Relaxed point defects in Sc2Se3 (Fddd)

Each is one defect in a periodic cell, named by the atoms that it adds and removes. Nearby atoms may have rearranged, and its site needn't be the most stable one. Unless it was free, the lattice is the bulk crystal's, which may come from another functional.

One interstitial Br atom (BrSc24Se36, charge -1), relaxed in r2SCAN:
61
Lattice="0 -10.8794 0 0 -5.4397 11.5431 -11.5876 -5.4397 0" pbc="T T T"
Br -2.96 -8.94 0.035
Sc -6.874 -9.529 0.95
Sc -10.522 -14.98 0.972
Se -10.576 -12.292 1.018
Se -6.827 -12.217 1.03
Se -2.818 -12.156 1.012
Se -10.61 -6.806 1.041
Se -6.702 -6.839 1.023
Sc -2.949 -3.878 1.022
Se -2.967 -6.383 1.261
Se -0.909 -9.475 2.84
Se -8.708 -14.974 2.934
Sc -8.687 -12.244 2.943
Sc -4.815 -12.166 2.878
Sc -0.961 -12.207 2.925
Se -8.677 -9.532 2.926
Se -4.902 -9.46 2.856
Sc -8.686 -6.81 2.883
Sc -0.939 -6.711 2.916
Se -0.986 -3.994 2.947
Sc -4.869 -6.677 3.008
Se -4.832 -3.959 2.977
Se -10.605 -17.667 4.763
Sc -10.7 -14.972 4.782
Se -10.664 -12.276 4.808
Se -6.702 -12.184 4.792
Se -2.92 -12.215 4.797
Sc -6.701 -9.51 4.799
Se -6.811 -6.809 4.811
Se -2.861 -6.731 4.821
Sc -2.878 -4.021 4.885
Sc -8.725 -17.727 6.726
Se -8.856 -15.048 6.68
Se -8.565 -9.542 6.699
Se -4.752 -14.92 6.829
Sc -4.796 -12.252 6.789
Se -4.824 -9.549 6.781
Se -1.003 -9.521 6.761
Sc -1.001 -6.824 6.774
Se -1.037 -4.153 6.87
Sc -6.952 -14.843 8.425
Sc -10.448 -9.652 8.482
Se -10.595 -17.772 8.632
Se -6.85 -17.694 8.59
Se -10.591 -12.37 8.58
Sc -10.69 -15.065 8.657
Se -2.903 -12.281 8.686
Se -6.677 -12.215 8.695
Sc -2.912 -9.565 8.694
Sc -6.702 -9.507 8.695
Se -2.834 -6.841 8.753
Sc -2.919 -15.008 8.981
Se -5.37 -15.181 10.3
Se -0.497 -15.202 10.386
Sc -8.69 -17.705 10.532
Se -8.793 -15.017 10.505
Se -8.622 -9.507 10.532
Se -4.78 -9.649 10.579
Se -1.012 -9.556 10.586
Sc -0.827 -6.904 10.554
Sc -4.699 -12.474 10.703

One interstitial Br atom (BrSc24Se36, charge +1), relaxed in r2SCAN:
61
Lattice="0 -10.8794 0 0 -5.4397 11.5431 -11.5876 -5.4397 0" pbc="T T T"
Sc -10.459 -14.914 0.94
Sc -6.718 -9.26 1.026
Se -2.912 -6.694 1.05
Sc -2.857 -4 1.024
Se -10.49 -12.189 1.085
Se -2.828 -12.175 1.072
Br -6.658 -11.976 1.116
Se -10.654 -6.754 1.108
Se -6.691 -6.667 1.065
Se -0.85 -9.459 2.871
Se -8.597 -9.443 2.931
Se -4.817 -9.393 2.936
Sc -0.953 -6.758 2.866
Se -0.983 -4.03 2.944
Se -4.792 -3.944 2.912
Sc -0.911 -12.17 2.978
Sc -4.646 -12.097 3.036
Sc -8.687 -6.712 2.959
Sc -4.809 -6.673 2.97
Se -8.693 -14.863 3.057
Sc -8.752 -12.157 3.127
Se -10.685 -12.194 4.85
Se -6.651 -12.121 4.808
Se -6.764 -6.735 4.836
Se -2.858 -6.722 4.787
Sc -2.911 -4.019 4.818
Se -10.567 -17.594 4.854
Sc -10.634 -14.907 4.866
Se -2.835 -12.186 4.881
Sc -6.706 -9.425 4.876
Sc -8.649 -17.603 6.788
Se -8.738 -14.919 6.841
Se -4.76 -14.863 6.82
Sc -4.769 -12.167 6.805
Se -0.936 -9.456 6.802
Se -8.635 -9.398 6.803
Sc -1.07 -6.768 6.755
Se -1.057 -4.077 6.76
Se -4.884 -9.478 6.883
Sc -10.742 -9.458 8.516
Se -10.741 -12.236 8.613
Se -10.565 -17.66 8.737
Se -6.787 -17.601 8.716
Sc -10.65 -14.896 8.713
Sc -6.733 -14.89 8.662
Se -6.624 -12.217 8.659
Se -2.866 -12.185 8.71
Sc -2.875 -9.468 8.67
Se -2.881 -6.735 8.731
Sc -2.895 -14.904 8.752
Sc -6.835 -9.489 8.828
Se -9.05 -10.605 10.19
Sc -8.723 -17.461 10.56
Se -4.855 -14.863 10.612
Se -0.894 -14.912 10.577
Se -8.625 -14.847 10.603
Sc -4.758 -12.171 10.606
Se -4.683 -9.503 10.57
Se -0.969 -9.42 10.597
Sc -0.979 -6.736 10.636
Se -7.864 -19.841 11.392

One interstitial Br atom (BrSc24Se36, atomic moments summing to 0.7 μB), loosely relaxed in r2SCAN:
61
Lattice="0 -10.8794 0 0 -5.4397 11.5431 -11.5876 -5.4397 0" pbc="T T T"
Sc -10.535 -14.964 0.981
Se -10.561 -12.273 1.026
Se -2.819 -12.179 1.007
Sc -6.882 -9.55 1.01
Se -6.682 -6.867 1.019
Se -10.61 -6.788 1.033
Sc -2.91 -3.914 1.02
Se -6.83 -12.24 1.053
Se -2.887 -6.457 1.207
Se -0.924 -9.47 2.836
Se -8.704 -14.972 2.933
Sc -4.824 -12.193 2.889
Sc -0.957 -12.199 2.921
Se -8.685 -9.528 2.946
Se -4.901 -9.487 2.889
Sc -8.684 -6.797 2.885
Sc -0.915 -6.706 2.928
Se -4.802 -4.005 2.945
Se -0.965 -3.994 2.944
Sc -8.687 -12.25 2.958
Sc -4.833 -6.718 2.995
Se -10.599 -17.657 4.769
Sc -10.695 -14.964 4.775
Se -10.646 -12.272 4.826
Se -6.696 -12.196 4.806
Se -2.918 -12.223 4.795
Sc -6.718 -9.51 4.828
Se -6.795 -6.811 4.8
Se -2.846 -6.736 4.818
Sc -2.865 -4.03 4.859
Sc -8.725 -17.713 6.717
Se -8.832 -15.022 6.688
Se -8.583 -9.526 6.732
Se -4.757 -14.919 6.804
Sc -4.791 -12.238 6.77
Se -4.825 -9.541 6.788
Se -0.977 -9.514 6.771
Sc -0.982 -6.817 6.775
Se -1.018 -4.138 6.848
Sc -6.937 -14.865 8.418
Sc -10.47 -9.611 8.541
Se -10.589 -17.742 8.64
Se -6.843 -17.687 8.595
Se -10.598 -12.327 8.615
Sc -10.675 -15.031 8.675
Se -2.912 -12.289 8.688
Se -6.684 -12.235 8.698
Sc -2.9 -9.553 8.679
Sc -6.705 -9.504 8.703
Se -2.833 -6.834 8.736
Sc -2.906 -15.011 8.837
Se -5.344 -15.407 10.331
Se -0.589 -15.11 10.434
Se -8.731 -15 10.504
Se -8.63 -9.5 10.544
Sc -8.695 -17.693 10.551
Sc -4.771 -12.382 10.638
Se -4.774 -9.627 10.58
Se -0.999 -9.528 10.578
Sc -0.846 -6.862 10.571
Br -3.242 -14.426 11.507
